Relaxed crystal structures

ScNbO4 (I41/amd), relaxed in r2SCAN:
{"group": "I4_1/amd", "origin": 2, "cell": {"a": 6.879, "c": 6.594}, "sites": [["Sc", "4a", 0, 0.75, 0.125], ["Nb", "4b", 0, 0.25, 0.375], ["O", "16h", 0, 0.0458, 0.1948]]}

MgMoO4 (I41/amd), relaxed in r2SCAN:
{"group": "I4_1/amd", "origin": 2, "cell": {"a": 6.725, "c": 6.64}, "sites": [["Mg", "4a", 0, 0.75, 0.125], ["Mo", "4b", 0, 0.25, 0.375], ["O", "16h", 0, 0.0402, 0.2153]]}

InVO4 (I41/amd), relaxed in PBEsol:
{"group": "I4_1/amd", "origin": 2, "cell": {"a": 6.809, "c": 6.315}, "sites": [["In", "4a", 0, 0.75, 0.125], ["V", "4b", 0, 0.25, 0.375], ["O", "16h", 0, 0.0545, 0.2054]]}
